Relaxed structures from a DFT study of CH3CH adsorbed on Al-terminated θ-CuAl2(001)

They can include metastable forms and reference structures, such as a clean host or a free molecule. Learned potentials proposed many of the starting structures, and made any amorphous part.

A slab (Al64C2Cu24H4), relaxed in rev-vdW-DF2 with the first 48 atoms held:
94
Lattice="12.0884 0 0 0 12.0884 0 0 0 25" pbc="T T F"
Al 3.979 0.957 6
Al 10.023 0.957 6
Al 0.957 2.065 6
Al 7.001 2.065 6
Al 5.088 3.979 6
Al 11.132 3.979 6
Al 2.065 5.088 6
Al 8.11 5.088 6
Al 3.979 7.001 6
Al 10.023 7.001 6
Al 0.957 8.11 6
Al 7.001 8.11 6
Al 5.088 10.023 6
Al 11.132 10.023 6
Al 2.065 11.132 6
Al 8.11 11.132 6
Cu 0 0 7.218
Cu 6.044 0 7.218
Cu 3.022 3.022 7.218
Cu 9.066 3.022 7.218
Cu 0 6.044 7.218
Cu 6.044 6.044 7.218
Cu 3.022 9.066 7.218
Cu 9.066 9.066 7.218
Al 2.065 0.957 8.435
Al 8.11 0.957 8.435
Al 5.088 2.065 8.435
Al 11.132 2.065 8.435
Al 0.957 3.979 8.435
Al 7.001 3.979 8.435
Al 3.979 5.088 8.435
Al 10.023 5.088 8.435
Al 2.065 7.001 8.435
Al 8.11 7.001 8.435
Al 5.088 8.11 8.435
Al 11.132 8.11 8.435
Al 0.957 10.023 8.435
Al 7.001 10.023 8.435
Al 3.979 11.132 8.435
Al 10.023 11.132 8.435
Cu 0 0 9.653
Cu 6.044 0 9.653
Cu 3.022 3.022 9.653
Cu 9.066 3.022 9.653
Cu 0 6.044 9.653
Cu 6.044 6.044 9.653
Cu 3.022 9.066 9.653
Cu 9.066 9.066 9.653
Al 10.008 0.942 10.803
Al 3.96 0.953 10.814
Al 0.936 2.061 10.81
Al 6.959 2.106 10.818
Al 5.057 4.008 10.831
Al 11.127 3.958 10.81
Al 8.11 5.105 10.818
Al 10.018 6.982 10.814
Al 0.986 8.079 10.831
Al 7.005 8.13 10.807
Al 5.108 10.027 10.808
Al 11.172 9.981 10.818
Al 2.083 11.132 10.818
Al 8.121 11.143 10.807
Al 2.083 5.106 10.868
Al 3.958 6.981 10.858
Cu 6.04 0.031 12.119
Cu 2.99 3.035 12.129
Cu 9.034 3.029 12.12
Cu 0.012 6.011 12.128
Cu 6.029 6.075 12.131
Cu 3.053 9.05 12.132
Cu 9.098 9.062 12.119
Cu 0.007 12.056 12.12
Al 0.804 3.827 13.038
Al 5.232 8.253 13.027
Al 2.089 0.917 13.103
Al 8.139 0.929 13.085
Al 11.055 1.988 13.149
Al 5.086 2.112 13.107
Al 6.95 3.976 13.11
Al 9.982 5.111 13.103
Al 8.145 6.985 13.105
Al 11.178 8.108 13.106
Al 0.955 9.972 13.109
Al 7.067 10.089 13.146
Al 3.962 11.167 13.104
Al 9.995 11.161 13.085
Al 4.059 5.009 13.224
Al 1.982 7.083 13.225
C 3 6.025 14.59
H 2.282 5.304 15.032
H 4.461 7.517 15.304
C 3.744 6.772 15.703
H 4.335 6.093 16.34
H 3.059 7.333 16.36

A slab (Al64C2Cu24H4), relaxed in rev-vdW-DF2 with the first 48 atoms held:
94
Lattice="12.0884 0 0 0 12.0884 0 0 0 25" pbc="T T F"
Al 3.979 0.957 6
Al 10.023 0.957 6
Al 0.957 2.065 6
Al 7.001 2.065 6
Al 5.088 3.979 6
Al 11.132 3.979 6
Al 2.065 5.088 6
Al 8.11 5.088 6
Al 3.979 7.001 6
Al 10.023 7.001 6
Al 0.957 8.11 6
Al 7.001 8.11 6
Al 5.088 10.023 6
Al 11.132 10.023 6
Al 2.065 11.132 6
Al 8.11 11.132 6
Cu 0 0 7.218
Cu 6.044 0 7.218
Cu 3.022 3.022 7.218
Cu 9.066 3.022 7.218
Cu 0 6.044 7.218
Cu 6.044 6.044 7.218
Cu 3.022 9.066 7.218
Cu 9.066 9.066 7.218
Al 2.065 0.957 8.435
Al 8.11 0.957 8.435
Al 5.088 2.065 8.435
Al 11.132 2.065 8.435
Al 0.957 3.979 8.435
Al 7.001 3.979 8.435
Al 3.979 5.088 8.435
Al 10.023 5.088 8.435
Al 2.065 7.001 8.435
Al 8.11 7.001 8.435
Al 5.088 8.11 8.435
Al 11.132 8.11 8.435
Al 0.957 10.023 8.435
Al 7.001 10.023 8.435
Al 3.979 11.132 8.435
Al 10.023 11.132 8.435
Cu 0 0 9.653
Cu 6.044 0 9.653
Cu 3.022 3.022 9.653
Cu 9.066 3.022 9.653
Cu 0 6.044 9.653
Cu 6.044 6.044 9.653
Cu 3.022 9.066 9.653
Cu 9.066 9.066 9.653
Al 3.976 0.93 10.792
Al 10.043 0.96 10.829
Al 6.98 2.083 10.816
Al 5.085 3.971 10.829
Al 11.147 3.958 10.81
Al 2.053 5.054 10.824
Al 8.109 5.098 10.827
Al 3.933 6.942 10.778
Al 10.013 6.987 10.827
Al 0.947 8.123 10.817
Al 6.985 8.149 10.808
Al 11.153 10.021 10.825
Al 5.065 10.061 10.842
Al 2.084 11.126 10.789
Al 8.155 11.168 10.762
Al 0.968 2.05 10.869
Cu 9.05 3.012 12.123
Cu 12.082 6.041 12.118
Cu 3.022 9.035 12.091
Cu 9.091 9.053 12.139
Cu 6.042 12.08 12.098
Cu 0.051 0.006 12.152
Cu 3.012 2.953 12.151
Cu 6.027 6.079 12.16
Al 5.15 8.223 12.97
Al 2.331 0.676 13.074
Al 8.131 0.911 13.089
Al 5.116 2.058 13.117
Al 11.154 2.104 13.12
Al 6.945 3.944 13.107
Al 0.926 3.956 13.127
Al 3.929 5.073 13.118
Al 10.021 5.072 13.125
Al 2.091 6.949 13.094
Al 8.183 6.929 13.089
Al 11.224 8.17 13.093
Al 1.005 10.021 13.144
Al 7.095 10.064 13.061
Al 10.021 11.17 13.107
Al 4.193 10.854 13.421
C 5.545 9.695 14.505
H 6.204 10.483 14.949
H 4.496 7.934 15.366
C 5.233 8.709 15.656
H 6.128 8.177 16.015
H 4.785 9.243 16.51
